Relaxed structures: Pnma BiF3(100) on F-43m InP(111)A

2 cells of BiF3(100) on 4 of InP(111)A, with [011] along [10-1]; the film is strained by +0.9% and −4.8% in the plane and +2.6% along its normal. The learned potential PET-MAD placed the film on the substrate, for up to three pairs of terminations. DFT then relaxed up to 6 Å on each side of the interface, with the rest of the substrate held and the rest of the film rigid, and the same atoms of each slab alone.

The interface (24 Bi, 72 F, 28 In and 28 P atoms), relaxed in r2SCAN+rVV10:
152
Lattice="8.3241 0 0 4.162 7.2089 0 0 0 57.6" pbc="T T F"
P 8.28 2.431 6.547
P 6.242 5.951 6.547
P 4.209 2.432 6.551
In 0.385 0.223 7.648
In 3.786 0.215 7.641
In 2.081 3.165 7.647
In 6.245 3.604 7.623
P 6.245 3.603 10.185
P 10.407 3.626 10.158
P 8.344 7.197 10.157
P 12.468 7.197 10.158
In 2.082 1.201 11.023
In 6.243 1.217 11.008
In 4.178 4.798 11.008
In 8.311 4.798 11.008
P 2.081 1.202 13.564
P 6.243 1.202 13.564
P 4.162 4.806 13.564
P 8.324 4.806 13.564
In 4.162 2.403 14.413
In 8.324 2.403 14.413
In 6.243 6.007 14.413
In 10.405 6.007 14.413
P 4.162 2.403 16.962
P 8.324 2.403 16.962
P 6.243 6.007 16.962
P 10.405 6.007 16.962
In 0 0 17.812
In 4.162 0 17.812
In 2.081 3.604 17.812
In 6.243 3.604 17.812
P 0 0 20.36
P 4.162 0 20.36
P 2.081 3.604 20.36
P 6.243 3.604 20.36
In 2.081 1.202 21.21
In 6.243 1.202 21.21
In 4.162 4.806 21.21
In 8.324 4.806 21.21
P 2.081 1.202 23.759
P 6.243 1.202 23.759
P 4.162 4.806 23.759
P 8.324 4.806 23.759
In 4.174 2.411 24.603
In 8.323 2.412 24.567
In 10.401 6.008 24.581
In 6.227 5.982 24.718
P 8.401 2.442 27.08
P 10.406 6.12 27.124
P 4.325 2.491 27.152
P 6.18 5.815 27.359
In 2.167 3.669 27.622
In 4.034 0.064 27.729
In 0.054 0.075 28.051
In 6.441 3.361 28.529
F 2.365 3.867 29.758
F 3.803 0.304 29.851
P 6.894 1.015 29.878
F 5.126 3.798 30.224
F 7.826 4.01 30.242
F 1.392 1.45 31.149
Bi 9.68 6.269 31.118
Bi 3.47 2.577 31.257
F 3.459 5.853 31.528
Bi 7.849 2.344 31.916
F 10.101 3.741 32.267
F 5.448 1.147 32.365
F 7.703 6.742 32.408
F 4.422 3.84 32.801
Bi 5.495 5.996 32.782
F 8.452 0.667 33.377
F 3.031 1.95 33.528
F 9.999 6.03 33.483
F 6.706 4.47 33.714
Bi 4.701 0.434 34.529
Bi 2.452 3.879 34.558
F 4.301 5.619 34.62
F 6.417 6.892 34.682
F 6.304 1.941 34.781
F 8.71 3.205 34.776
F 4.379 3.256 35.87
F 8.458 5.606 35.884
F 10.655 6.865 35.919
F 2.211 1.988 35.975
Bi 0.487 0.304 36.091
Bi 6.73 3.909 36.091
F 4.409 0.762 36.922
F 10.652 4.367 36.922
F 7.735 2.115 37.091
F 5.654 5.719 37.091
Bi 3.332 2.572 37.923
Bi 9.575 6.177 37.923
F 1.624 0.875 38.125
F 5.644 3.21 38.128
F 7.867 4.479 38.125
F 11.887 6.815 38.128
F 5.77 0.891 39.36
F 9.796 3.206 39.356
F 3.689 4.495 39.36
F 7.715 6.81 39.356
Bi 7.492 2.566 39.575
Bi 5.411 6.17 39.575
F 3.583 2.109 40.401
F 9.826 5.713 40.401
F 8.562 0.759 40.565
F 6.481 4.364 40.565
Bi 4.641 0.293 41.396
Bi 2.56 3.897 41.396
F 6.342 1.999 41.597
F 8.585 3.262 41.602
F 4.261 5.604 41.597
F 6.504 6.866 41.602
F 2.195 1.997 42.849
F 4.417 3.272 42.844
F 8.438 5.602 42.849
F 10.66 6.876 42.844
Bi 0.487 0.304 43.047
Bi 6.73 3.909 43.047
F 4.409 0.762 43.878
F 10.652 4.367 43.878
F 7.735 2.115 44.047
F 5.654 5.719 44.047
Bi 3.332 2.572 44.879
Bi 9.575 6.177 44.879
F 1.624 0.875 45.08
F 5.644 3.21 45.084
F 7.867 4.479 45.08
F 11.887 6.815 45.084
F 5.804 0.859 46.336
F 9.815 3.169 46.336
F 3.723 4.464 46.336
F 7.734 6.773 46.336
Bi 7.501 2.538 46.481
Bi 5.42 6.143 46.481
F 3.601 2.099 47.381
F 9.844 5.703 47.381
F 8.549 0.742 47.484
F 6.468 4.346 47.484
Bi 4.735 0.112 48.469
F 6.357 2.035 48.521
F 8.518 3.277 48.525
Bi 2.654 3.717 48.469
F 4.276 5.639 48.521
F 6.437 6.882 48.525
Bi 0.455 0.318 49.826
F 2.129 1.964 49.775
F 4.447 3.304 49.774
Bi 6.698 3.922 49.826
F 8.372 5.569 49.775
F 10.69 6.909 49.774
F 7.594 2.357 50.995
F 5.513 5.961 50.995

The strained slab of Pnma BiF3(100) alone (24 Bi and 72 F atoms), relaxed in r2SCAN+rVV10:
96
Lattice="8.3241 0 0 4.162 7.2089 0 0 0 34.56" pbc="T T F"
F 4.481 0.52 6.824
F 2.408 4.131 6.819
F 1.654 0.933 8.024
Bi 3.314 2.573 7.965
F 5.578 3.191 8.035
F 7.895 4.538 8.029
Bi 9.555 6.176 7.974
F 11.819 6.786 8.031
F 5.744 0.853 9.264
Bi 7.354 2.788 9.324
F 9.847 3.206 9.267
F 3.67 4.45 9.265
Bi 5.27 6.394 9.323
F 7.759 6.822 9.265
F 3.559 2.145 10.292
F 9.807 5.746 10.299
F 8.509 0.813 10.403
F 6.43 4.415 10.402
Bi 4.612 0.343 11.297
Bi 2.531 3.945 11.299
F 6.298 2.054 11.427
F 8.53 3.339 11.446
F 4.217 5.656 11.426
F 6.449 6.95 11.438
F 2.151 2.029 12.715
F 4.379 3.298 12.7
F 8.401 5.632 12.716
F 10.617 6.906 12.703
Bi 0.452 0.336 12.89
Bi 6.695 3.941 12.89
F 4.374 0.794 13.722
F 10.617 4.399 13.722
F 7.7 2.147 13.89
F 5.619 5.752 13.89
Bi 3.296 2.604 14.722
Bi 9.539 6.209 14.722
F 1.589 0.907 14.924
F 5.609 3.242 14.928
F 7.832 4.512 14.924
F 11.852 6.847 14.928
F 5.735 0.923 16.159
F 9.761 3.238 16.156
F 3.654 4.527 16.159
F 7.68 6.843 16.156
Bi 7.457 2.598 16.374
Bi 5.376 6.202 16.374
F 3.547 2.141 17.201
F 9.79 5.745 17.201
F 8.527 0.791 17.364
F 6.446 4.396 17.364
Bi 4.606 0.325 18.195
Bi 2.525 3.93 18.195
F 6.306 2.031 18.397
F 8.55 3.294 18.401
F 4.225 5.636 18.397
F 6.468 6.898 18.401
F 2.16 2.029 19.648
F 4.381 3.304 19.644
F 8.403 5.634 19.648
F 10.625 6.908 19.644
Bi 0.452 0.336 19.846
Bi 6.695 3.941 19.846
F 4.374 0.794 20.678
F 10.617 4.399 20.678
F 7.7 2.147 20.846
F 5.619 5.752 20.846
Bi 3.296 2.604 21.678
Bi 9.539 6.209 21.678
F 1.589 0.907 21.88
F 5.609 3.242 21.883
F 7.832 4.512 21.88
F 11.852 6.847 21.883
F 5.769 0.891 23.135
F 9.78 3.201 23.135
F 3.688 4.496 23.135
F 7.699 6.805 23.135
Bi 7.466 2.571 23.28
Bi 5.385 6.175 23.28
F 3.565 2.131 24.18
F 9.809 5.735 24.18
F 8.513 0.774 24.284
F 6.432 4.378 24.284
Bi 4.7 0.144 25.268
F 6.321 2.067 25.32
F 8.483 3.309 25.325
Bi 2.619 3.749 25.268
F 4.24 5.671 25.32
F 6.402 6.914 25.325
Bi 0.419 0.35 26.625
F 2.094 1.996 26.574
F 4.412 3.337 26.574
Bi 6.662 3.954 26.625
F 8.337 5.601 26.574
F 10.655 6.941 26.574
F 7.559 2.389 27.795
F 5.478 5.994 27.795

The interface (24 Bi, 72 F, 28 In and 28 P atoms), relaxed in r2SCAN+rVV10:
152
Lattice="8.3241 0 0 4.162 7.2089 0 0 0 60.48" pbc="T T F"
In 2.091 1.187 7.923
P 10.403 6.005 9.001
P 4.055 2.339 9.217
P 8.444 2.329 9.209
P 6.247 6.134 9.222
In 6.249 3.601 9.734
In 10.407 3.769 10.144
In 8.472 7.127 10.149
In 12.339 7.119 10.145
P 6.243 3.603 12.429
P 2.084 3.61 12.674
P 4.159 7.205 12.673
P 8.328 7.207 12.675
In 2.081 1.202 13.442
In 6.243 1.202 13.442
In 4.162 4.806 13.442
In 8.324 4.806 13.442
P 2.081 1.202 15.991
P 6.243 1.202 15.991
P 4.162 4.806 15.991
P 8.324 4.806 15.991
In 4.162 2.403 16.84
In 8.324 2.403 16.84
In 6.243 6.007 16.84
In 10.405 6.007 16.84
P 4.162 2.403 19.389
P 8.324 2.403 19.389
P 6.243 6.007 19.389
P 10.405 6.007 19.389
In 0 0 20.239
In 4.162 0 20.239
In 2.081 3.604 20.239
In 6.243 3.604 20.239
P 0 0 22.787
P 4.162 0 22.787
P 2.081 3.604 22.787
P 6.243 3.604 22.787
In 2.081 1.202 23.637
In 6.243 1.202 23.637
In 4.162 4.806 23.637
In 8.324 4.806 23.637
P 2.109 1.206 26.165
P 6.24 1.172 26.182
P 4.136 4.793 26.186
P 8.303 4.794 26.218
In 8.339 2.344 27.01
In 6.192 6.035 27.027
In 4.175 2.39 27.052
In 10.391 5.993 27.122
P 8.475 2.306 29.601
P 4.228 2.387 29.623
P 6.109 6.207 29.617
P 10.807 6.269 29.616
In 6.405 3.722 29.668
In 8.47 7.023 30.045
In 10.472 3.84 30.056
F 8.308 0.057 31.789
F 6.709 3.889 31.832
F 10.08 3.47 32.255
F 8.234 6.734 32.301
Bi 8.158 2.159 32.442
F 4.027 4.549 32.366
Bi 5.684 5.901 32.56
F 6.106 1.162 33.009
F 1.719 1.131 33.539
F 8.217 4.559 34.02
Bi 9.812 6.369 34.019
Bi 3.655 2.745 34.113
F 5.684 3.77 34.115
F 3.97 6.564 34.163
F 4.409 0.69 34.992
F 7.874 2.178 34.994
F 2.625 4.434 35.014
F 6.329 6.141 35.072
F 2.35 2.061 35.934
Bi 7.102 4.083 35.92
Bi 0.724 0.391 35.981
F 10.822 7.061 36.078
F 4.561 3.121 36.18
F 8.795 5.632 36.234
F 4.506 5.649 37.322
F 8.861 3.314 37.388
F 6.598 2.079 37.473
F 6.734 7.01 37.459
Bi 4.894 0.396 37.597
Bi 2.813 4 37.597
F 0.493 0.854 38.428
F 6.736 4.458 38.428
F 3.818 2.207 38.597
F 10.061 5.811 38.597
Bi 7.739 2.664 39.428
Bi 5.658 6.268 39.428
F 6.032 0.967 39.63
F 10.052 3.302 39.634
F 3.951 4.571 39.63
F 7.971 6.907 39.634
F 1.854 0.982 40.866
F 5.88 3.298 40.862
F 8.097 4.587 40.866
F 12.123 6.902 40.862
Bi 3.575 2.658 41.08
Bi 9.819 6.262 41.08
F 7.99 2.2 41.907
F 5.909 5.805 41.907
F 4.645 0.851 42.071
F 10.889 4.455 42.071
Bi 0.724 0.385 42.901
Bi 6.968 3.989 42.901
F 2.425 2.091 43.103
F 4.668 3.354 43.108
F 8.668 5.696 43.103
F 10.911 6.958 43.108
F 6.603 2.089 44.354
F 8.824 3.363 44.35
F 4.522 5.694 44.354
F 6.743 6.968 44.35
Bi 4.894 0.396 44.552
Bi 2.813 4 44.552
F 0.493 0.854 45.384
F 6.736 4.458 45.384
F 3.818 2.207 45.553
F 10.061 5.811 45.553
Bi 7.739 2.664 46.384
Bi 5.658 6.268 46.384
F 6.032 0.967 46.586
F 10.052 3.302 46.59
F 3.951 4.571 46.586
F 7.971 6.907 46.59
F 1.887 0.951 47.842
F 5.899 3.261 47.841
F 8.13 4.555 47.842
F 12.142 6.865 47.841
Bi 3.584 2.63 47.987
Bi 9.827 6.235 47.987
F 8.008 2.19 48.887
F 5.927 5.795 48.887
F 4.632 0.833 48.99
F 10.875 4.438 48.99
Bi 0.819 0.204 49.975
F 2.44 2.127 50.027
F 4.601 3.369 50.031
Bi 7.062 3.808 49.975
F 8.683 5.731 50.027
F 10.845 6.973 50.031
Bi 4.862 0.409 51.331
F 6.536 2.056 51.281
F 8.854 3.396 51.28
Bi 2.781 4.014 51.331
F 4.455 5.66 51.281
F 6.773 7.001 51.28
F 3.677 2.449 52.501
F 9.92 6.053 52.501

The interface (24 Bi, 72 F, 28 In and 28 P atoms), relaxed in r2SCAN+rVV10:
152
Lattice="8.3241 0 0 4.162 7.2089 0 0 0 57.6" pbc="T T F"
In 2.091 1.187 6.722
P 10.403 6.005 7.801
P 4.055 2.339 8.017
P 8.444 2.329 8.009
P 6.247 6.134 8.021
In 6.249 3.601 8.534
In 10.407 3.769 8.944
In 8.472 7.127 8.949
In 12.339 7.119 8.945
P 6.243 3.603 11.228
P 2.084 3.61 11.473
P 4.159 7.205 11.472
P 8.328 7.207 11.474
In 2.081 1.202 12.242
In 6.243 1.202 12.242
In 4.162 4.806 12.242
In 8.324 4.806 12.242
P 2.081 1.202 14.791
P 6.243 1.202 14.791
P 4.162 4.806 14.791
P 8.324 4.806 14.791
In 4.162 2.403 15.64
In 8.324 2.403 15.64
In 6.243 6.007 15.64
In 10.405 6.007 15.64
P 4.162 2.403 18.189
P 8.324 2.403 18.189
P 6.243 6.007 18.189
P 10.405 6.007 18.189
In 0 0 19.038
In 4.162 0 19.038
In 2.081 3.604 19.038
In 6.243 3.604 19.038
P 0 0 21.587
P 4.162 0 21.587
P 2.081 3.604 21.587
P 6.243 3.604 21.587
In 2.081 1.202 22.437
In 6.243 1.202 22.437
In 4.162 4.806 22.437
In 8.324 4.806 22.437
P 2.088 1.157 24.96
P 6.266 1.239 24.972
P 4.124 4.822 24.992
P 8.355 4.851 25.025
In 4.141 2.395 25.769
In 8.378 2.409 25.8
In 6.208 5.986 25.874
In 10.429 6.092 25.959
P 4.112 2.369 28.316
P 8.514 2.186 28.352
In 6.372 3.47 28.514
P 6.098 6.006 28.514
P 10.754 6.314 28.503
In 10.391 3.862 28.767
In 8.387 7.065 28.852
F 6.281 3.09 30.732
F 10.06 3.519 31.02
F 4.001 4.863 31.137
F 7.952 7.132 31.098
Bi 8.294 2.107 31.415
Bi 6.104 5.481 31.376
F 0.887 0.048 32.124
F 10.148 6.022 32.208
F 3.971 2.332 32.28
F 7.791 3.995 32.474
Bi 2.859 4.261 33.003
F 7.024 1.352 33.065
Bi 4.769 0.54 33.207
F 9.526 2.354 33.297
F 5.158 4.724 33.42
F 7.172 6.26 33.515
F 9.307 4.793 34.643
F 11.542 6.181 34.59
F 3.055 1.274 34.69
F 5.384 2.396 34.727
Bi 0.816 0.525 34.867
Bi 7.045 4.173 34.859
F 5.079 0.06 35.679
F 3.154 3.784 35.682
F 8.106 2.333 35.754
F 5.978 5.979 35.87
Bi 4.174 1.901 36.658
Bi 10.417 5.505 36.658
F 7.956 0.003 36.86
F 1.875 1.265 36.864
F 5.875 3.607 36.86
F 8.118 4.87 36.864
F 3.81 0.001 38.111
F 6.031 1.275 38.107
F 10.053 3.605 38.111
F 3.95 4.879 38.107
Bi 8.344 1.912 38.309
Bi 6.263 5.516 38.309
F 3.943 2.37 39.141
F 10.186 5.974 39.141
F 1.025 0.118 39.309
F 7.268 3.723 39.309
Bi 4.946 0.576 40.141
Bi 2.865 4.18 40.141
F 7.259 1.214 40.346
F 9.482 2.483 40.343
F 5.178 4.818 40.346
F 7.401 6.087 40.343
F 3.087 1.209 41.574
F 5.304 2.498 41.578
F 9.33 4.814 41.574
F 11.547 6.103 41.578
Bi 0.782 0.569 41.793
Bi 7.026 4.174 41.793
F 5.197 0.112 42.62
F 3.116 3.716 42.62
F 8.095 2.367 42.783
F 6.014 5.971 42.783
Bi 4.174 1.901 43.614
Bi 10.417 5.505 43.614
F 7.956 0.003 43.816
F 1.875 1.265 43.82
F 5.875 3.607 43.816
F 8.118 4.87 43.82
F 3.81 0.001 45.067
F 6.031 1.275 45.063
F 10.053 3.605 45.067
F 3.95 4.879 45.063
Bi 8.344 1.912 45.265
Bi 6.263 5.516 45.265
F 3.92 2.364 46.08
F 10.163 5.968 46.08
F 1.03 0.157 46.224
F 7.273 3.761 46.224
Bi 4.967 0.556 47.011
Bi 2.886 4.16 47.011
F 7.215 1.222 47.295
F 9.512 2.544 47.295
F 5.134 4.827 47.295
F 7.431 6.148 47.295
F 3.114 1.266 48.584
F 5.274 2.517 48.582
F 9.357 4.87 48.584
F 11.517 6.121 48.582
Bi 0.619 0.873 49.076
Bi 6.862 4.477 49.076
F 5.217 0.119 49.568
F 3.135 3.723 49.568
F 7.923 2.641 49.851
F 5.842 6.246 49.851
Bi 4.13 1.999 50.372
Bi 10.373 5.604 50.372
F 7.603 0.148 50.806
F 1.918 1.671 50.808
F 5.522 3.752 50.806
F 8.161 5.275 50.808

The strained slab of Pnma BiF3(100) alone (24 Bi and 72 F atoms), relaxed in r2SCAN+rVV10:
96
Lattice="8.3241 0 0 4.162 7.2089 0 0 0 34.56" pbc="T T F"
F 6.898 3.498 6.983
F 9.964 3.679 7.861
F 3.974 5.028 7.936
F 3.493 0.067 8.088
Bi 8.314 2.271 8.084
Bi 6.16 5.542 8.344
F 3.997 2.489 9.014
F 10.006 6.114 8.961
F 0.802 0.03 9.094
F 7.657 4.016 9.279
F 6.753 1.537 9.387
Bi 2.789 4.376 9.673
Bi 4.687 0.648 9.922
F 9.319 2.394 10.059
F 5.193 4.696 10.152
F 7.096 6.237 10.342
F 11.505 6.294 11.328
F 3.008 1.385 11.432
F 5.457 2.363 11.542
F 9.302 4.78 11.462
Bi 0.829 0.519 11.648
Bi 7.063 4.152 11.718
F 4.978 0.042 12.497
F 3.22 3.85 12.498
F 8.101 2.328 12.585
F 5.958 5.975 12.684
Bi 4.178 1.901 13.465
Bi 10.421 5.506 13.465
F 7.96 0.003 13.667
F 1.879 1.266 13.671
F 5.879 3.608 13.667
F 8.122 4.87 13.671
F 3.814 0.001 14.918
F 6.035 1.276 14.914
F 10.057 3.606 14.918
F 3.954 4.88 14.914
Bi 8.348 1.913 15.116
Bi 6.267 5.517 15.116
F 3.946 2.371 15.948
F 10.19 5.975 15.948
F 1.029 0.119 16.116
F 7.272 3.723 16.116
Bi 4.95 0.576 16.948
Bi 2.869 4.181 16.948
F 9.486 2.483 17.15
F 7.405 6.088 17.15
F 7.262 1.214 17.153
F 5.181 4.819 17.153
F 3.091 1.21 18.381
F 5.308 2.499 18.385
F 9.334 4.814 18.381
F 11.551 6.103 18.385
Bi 0.786 0.57 18.6
Bi 7.029 4.174 18.6
F 5.201 0.113 19.427
F 3.12 3.717 19.427
F 8.099 2.368 19.59
F 6.018 5.972 19.59
Bi 4.178 1.901 20.421
Bi 10.421 5.506 20.421
F 7.96 0.003 20.623
F 1.879 1.266 20.627
F 5.879 3.608 20.623
F 8.122 4.87 20.627
F 3.814 0.001 21.874
F 6.035 1.276 21.87
F 10.057 3.606 21.874
F 3.954 4.88 21.87
Bi 8.348 1.913 22.072
Bi 6.267 5.517 22.072
F 3.924 2.365 22.887
F 10.167 5.969 22.887
F 1.034 0.158 23.031
F 7.277 3.762 23.031
Bi 4.971 0.557 23.818
Bi 2.889 4.161 23.818
F 7.219 1.223 24.102
F 9.516 2.544 24.102
F 5.138 4.827 24.102
F 7.435 6.149 24.102
F 3.118 1.266 25.391
F 5.278 2.518 25.389
F 9.361 4.871 25.391
F 11.521 6.122 25.389
Bi 0.623 0.873 25.883
Bi 6.866 4.478 25.883
F 5.22 0.119 26.375
F 3.139 3.724 26.375
F 7.927 2.642 26.658
F 5.846 6.247 26.658
Bi 4.134 2 27.179
Bi 10.377 5.604 27.179
F 7.607 0.149 27.613
F 1.922 1.671 27.615
F 5.526 3.753 27.613
F 8.165 5.276 27.615
